Relaxed structures from a DFT study of these cases:
- the reaction Zr* + HCOOH(g) → Zr(HCOO)* + H* (on O) at a top Zr atom (originally bonded to 6 O) on bare monoclinic ZrO2(-111)
- a top Zr atom (originally bonded to 6 O) carrying 1 HCOO (the surface has 1 H on its O atoms) on bare monoclinic ZrO2(-111)

They can include metastable forms and reference structures, such as a clean host or a free molecule. Learned potentials proposed many of the starting structures, and made any amorphous part.

A slab (CH2O74Zr36), relaxed in r2SCAN+rVV10 with the first 36 atoms held:
113
Lattice="11.9703 0 0 -4.9808 11.1149 0 0 0 27.5" pbc="T T F"
O 8.003 3.232 6
O 2.352 6.937 6
O -3.298 10.642 6
O 10.682 0.442 6.446
O 5.031 4.147 6.446
O -0.619 7.852 6.446
O 4.436 0.532 6.537
O -1.214 4.237 6.537
O 5.106 7.942 6.537
O 8.232 0.659 6.926
Zr 9.528 2.347 6.899
O 2.582 4.364 6.926
Zr 3.877 6.052 6.899
O -3.069 8.069 6.926
Zr -1.773 9.757 6.899
O 1.8 2.027 7.142
O 8.12 5.732 7.142
O 2.47 9.437 7.142
Zr 3.832 2.599 7.155
Zr -1.819 6.304 7.155
Zr 4.501 10.009 7.155
Zr 6.307 0.128 7.431
Zr 0.589 0.353 7.428
Zr 0.657 3.833 7.431
Zr 6.909 4.058 7.428
Zr 6.976 7.538 7.431
Zr 1.258 7.763 7.428
O 5.876 2.143 7.948
O 0.226 5.848 7.948
O 6.546 9.553 7.948
O -0.562 2.257 8.149
O 5.758 5.962 8.149
O 0.108 9.667 8.149
O 8.593 3.098 8.498
O 2.943 6.803 8.498
O -2.708 10.508 8.498
O 3.778 2.964 9.129
O -1.877 6.646 9.138
O 4.441 10.377 9.14
O 6.699 0.211 9.514
O 1.036 3.918 9.516
O 7.365 7.626 9.508
O 0.245 0.312 9.738
O 6.557 4.006 9.738
O 0.916 7.717 9.734
Zr -0.109 5.773 10.048
Zr 6.204 9.487 10.042
Zr 5.558 2.065 10.057
O 4.258 0.464 10.185
O 4.917 7.886 10.178
Zr -0.288 2.304 10.331
O -1.396 4.175 10.257
Zr 6.049 5.998 10.288
Zr 0.398 9.701 10.288
Zr 8.601 3.586 10.529
Zr 2.972 7.324 10.515
Zr -2.675 11.005 10.485
O 9.74 1.726 10.601
O 4.102 5.429 10.626
O -1.564 9.131 10.587
Zr 2.807 3.843 10.734
Zr -2.855 7.54 10.749
Zr 8.439 0.144 10.783
O 1.792 1.884 11.064
O 8.105 5.586 11.068
O 2.454 9.304 11.08
O 7.307 1.985 11.305
O 1.651 5.691 11.29
O -4.002 9.402 11.29
O 4.508 2.888 11.638
O -1.068 6.676 11.656
O 5.24 10.362 11.662
O 6.094 6.597 12.284
O 0.411 10.193 12.314
O -0.22 2.74 12.384
O -2.383 11.066 12.628
O 8.946 3.639 12.708
O 3.253 7.346 12.654
O 2.463 3.748 12.843
O -3.183 7.476 12.836
O 8.087 0.057 12.881
Zr 1.523 1.767 13.251
O 6.475 3.914 13.346
Zr 7.734 5.552 13.348
Zr 2.034 5.762 13.368
Zr 2.12 9.251 13.38
Zr -3.603 9.472 13.372
Zr 7.713 2.081 13.496
Zr 4.519 3.316 13.607
Zr -1.131 7.03 13.631
Zr 5.209 10.704 13.636
O 0.292 0.17 13.742
O 0.907 7.565 13.695
O 5.755 1.564 13.881
O 0.102 5.206 13.867
Zr 5.134 7.266 13.895
O 6.467 8.934 13.909
Zr -0.488 10.976 13.912
Zr -1.275 3.615 13.957
O 9.731 1.554 14.113
O 3.305 1.734 14.347
O 3.901 5.364 14.252
O -2.345 5.522 14.3
O -1.737 9.084 14.262
O 3.994 9.151 14.356
O 6.628 6.319 14.793
O 1.025 10.091 14.812
O 0.488 2.706 14.89
O 7.887 2.954 15.519
H 0.373 2.254 15.729
O 10.008 3.434 16.066
C 8.816 3.174 16.345
H 8.544 3.144 17.41

A slab (CH2O74Zr36), relaxed in r2SCAN+rVV10 with the first 36 atoms held:
113
Lattice="11.9703 0 0 -4.9808 11.1149 0 0 0 27.5" pbc="T T F"
O 8.003 3.232 6
O 2.352 6.937 6
O -3.298 10.642 6
O 10.682 0.442 6.446
O 5.031 4.147 6.446
O -0.619 7.852 6.446
O 4.436 0.532 6.537
O -1.214 4.237 6.537
O 5.106 7.942 6.537
O 8.232 0.659 6.926
Zr 9.528 2.347 6.899
O 2.582 4.364 6.926
Zr 3.877 6.052 6.899
O -3.069 8.069 6.926
Zr -1.773 9.757 6.899
O 1.8 2.027 7.142
O 8.12 5.732 7.142
O 2.47 9.437 7.142
Zr 3.832 2.599 7.155
Zr -1.819 6.304 7.155
Zr 4.501 10.009 7.155
Zr 6.307 0.128 7.431
Zr 0.589 0.353 7.428
Zr 0.657 3.833 7.431
Zr 6.909 4.058 7.428
Zr 6.976 7.538 7.431
Zr 1.258 7.763 7.428
O 5.876 2.143 7.948
O 0.226 5.848 7.948
O 6.546 9.553 7.948
O -0.562 2.257 8.149
O 5.758 5.962 8.149
O 0.108 9.667 8.149
O 8.593 3.098 8.498
O 2.943 6.803 8.498
O -2.708 10.508 8.498
O 3.779 2.965 9.131
O -1.881 6.643 9.139
O 4.438 10.364 9.14
O 6.698 0.209 9.512
O 1.038 3.925 9.514
O 7.363 7.614 9.513
O 0.243 0.308 9.746
O 6.566 4.012 9.736
O 0.911 7.712 9.73
Zr 6.207 9.486 10.042
Zr 5.56 2.065 10.054
Zr -0.113 5.767 10.051
O 4.259 0.472 10.202
O -1.397 4.17 10.243
O 4.921 7.88 10.209
Zr -0.273 2.3 10.332
Zr 6.035 5.994 10.289
Zr 0.397 9.701 10.285
Zr 8.616 3.558 10.517
Zr 2.96 7.317 10.503
Zr -2.681 11.025 10.511
O 9.74 1.713 10.59
O 4.092 5.435 10.608
O -1.564 9.131 10.58
Zr 2.799 3.832 10.745
Zr -2.842 7.556 10.74
Zr 8.435 0.139 10.784
O 1.8 1.899 11.062
O 8.111 5.568 11.086
O 2.446 9.297 11.076
O 7.305 1.986 11.301
O 1.646 5.691 11.302
O -4.003 9.393 11.289
O 4.548 2.942 11.635
O -1.076 6.67 11.659
O 5.23 10.345 11.661
O 6.095 6.517 12.326
O 0.393 10.176 12.307
O -0.25 2.746 12.352
O 3.272 7.338 12.644
O -2.387 11.039 12.644
O 8.908 3.641 12.715
O -3.199 7.451 12.83
O 8.08 0.048 12.877
O 2.487 3.767 12.86
Zr 7.851 5.475 13.243
Zr 1.434 1.823 13.367
Zr 2.025 5.759 13.384
Zr 2.084 9.274 13.382
Zr -3.608 9.456 13.373
Zr 7.724 2.068 13.519
Zr 4.521 3.284 13.606
O 6.5 3.943 13.56
Zr -1.13 7.027 13.639
Zr 5.209 10.688 13.634
O 0.259 0.114 13.703
O 0.912 7.576 13.661
O 5.742 1.539 13.769
Zr 5.045 7.284 13.831
O 0.117 5.245 13.92
O 6.453 8.852 13.896
Zr -0.527 10.986 13.891
O 9.728 1.53 14.096
Zr -1.158 3.533 14.07
O 3.326 1.74 14.349
O 3.923 5.419 14.296
O -2.351 5.522 14.314
O -1.746 9.054 14.263
O 3.98 9.127 14.343
O 0.448 2.672 14.831
O 1.003 10.107 14.805
O 6.649 6.316 14.927
H 6.391 5.57 15.479
O 7.785 2.662 15.629
O 9.852 3.406 16.077
C 8.724 2.997 16.409
H 8.506 2.932 17.485

A slab (CH2O74Zr36), relaxed in r2SCAN+rVV10 with the first 36 atoms held:
113
Lattice="11.9703 0 0 -4.9808 11.1149 0 0 0 27.5" pbc="T T F"
O 8.003 3.232 6
O 2.352 6.937 6
O -3.298 10.642 6
O 10.682 0.442 6.446
O 5.031 4.147 6.446
O -0.619 7.852 6.446
O 4.436 0.532 6.537
O -1.214 4.237 6.537
O 5.106 7.942 6.537
O 8.232 0.659 6.926
Zr 9.528 2.347 6.899
O 2.582 4.364 6.926
Zr 3.877 6.052 6.899
O -3.069 8.069 6.926
Zr -1.773 9.757 6.899
O 1.8 2.027 7.142
O 8.12 5.732 7.142
O 2.47 9.437 7.142
Zr 3.832 2.599 7.155
Zr -1.819 6.304 7.155
Zr 4.501 10.009 7.155
Zr 6.307 0.128 7.431
Zr 0.589 0.353 7.428
Zr 0.657 3.833 7.431
Zr 6.909 4.058 7.428
Zr 6.976 7.538 7.431
Zr 1.258 7.763 7.428
O 5.876 2.143 7.948
O 0.226 5.848 7.948
O 6.546 9.553 7.948
O -0.562 2.257 8.149
O 5.758 5.962 8.149
O 0.108 9.667 8.149
O 8.593 3.098 8.498
O 2.943 6.803 8.498
O -2.708 10.508 8.498
O 3.78 2.968 9.13
O -1.881 6.644 9.138
O 4.439 10.365 9.141
O 6.699 0.21 9.512
O 1.039 3.926 9.514
O 7.363 7.615 9.513
O 0.244 0.309 9.746
O 6.565 4.012 9.736
O 0.91 7.713 9.73
Zr -0.113 5.767 10.05
Zr 6.208 9.487 10.041
Zr 5.559 2.067 10.056
O 4.259 0.472 10.194
O -1.398 4.17 10.237
O 4.923 7.878 10.205
Zr -0.272 2.302 10.334
Zr 6.034 5.994 10.291
Zr 0.397 9.703 10.283
Zr 8.618 3.559 10.517
Zr 2.961 7.319 10.503
Zr -2.68 11.028 10.51
O 9.743 1.711 10.594
O 4.094 5.435 10.612
O -1.564 9.133 10.583
Zr 2.8 3.832 10.744
Zr -2.843 7.557 10.738
Zr 8.436 0.137 10.783
O 1.8 1.9 11.061
O 8.108 5.569 11.084
O 2.446 9.3 11.073
O 7.309 1.986 11.298
O 1.645 5.693 11.3
O -4.004 9.396 11.287
O 4.539 2.932 11.637
O -1.079 6.667 11.657
O 5.23 10.333 11.667
O -0.244 2.761 12.35
O 6.087 6.526 12.337
O 0.397 10.186 12.305
O 3.27 7.346 12.64
O -2.378 11.045 12.643
O 8.93 3.643 12.718
O -3.201 7.458 12.824
O 8.083 0.05 12.878
O 2.488 3.774 12.861
Zr 7.851 5.467 13.242
Zr 1.441 1.831 13.362
Zr 2.023 5.767 13.378
Zr 2.086 9.276 13.377
Zr -3.607 9.463 13.365
Zr 7.727 2.07 13.509
O 6.498 3.945 13.483
Zr 4.527 3.3 13.609
Zr -1.133 7.034 13.635
Zr 5.214 10.692 13.639
O 0.258 0.125 13.67
O 0.907 7.582 13.653
O 5.746 1.549 13.778
Zr 5.045 7.277 13.846
O 0.111 5.251 13.92
Zr -0.52 10.999 13.889
O 6.472 8.868 13.977
O 9.732 1.527 14.098
Zr -1.154 3.537 14.072
O 3.33 1.749 14.348
O 3.921 5.433 14.279
O -2.363 5.547 14.331
O -1.757 9.057 14.271
O 3.986 9.117 14.336
O 0.447 2.669 14.83
O 1.004 10.107 14.802
O 6.681 6.294 14.921
H 7.188 6.841 15.528
O 7.777 2.674 15.603
O 9.837 3.423 16.069
C 8.701 3.026 16.391
H 8.464 2.985 17.464
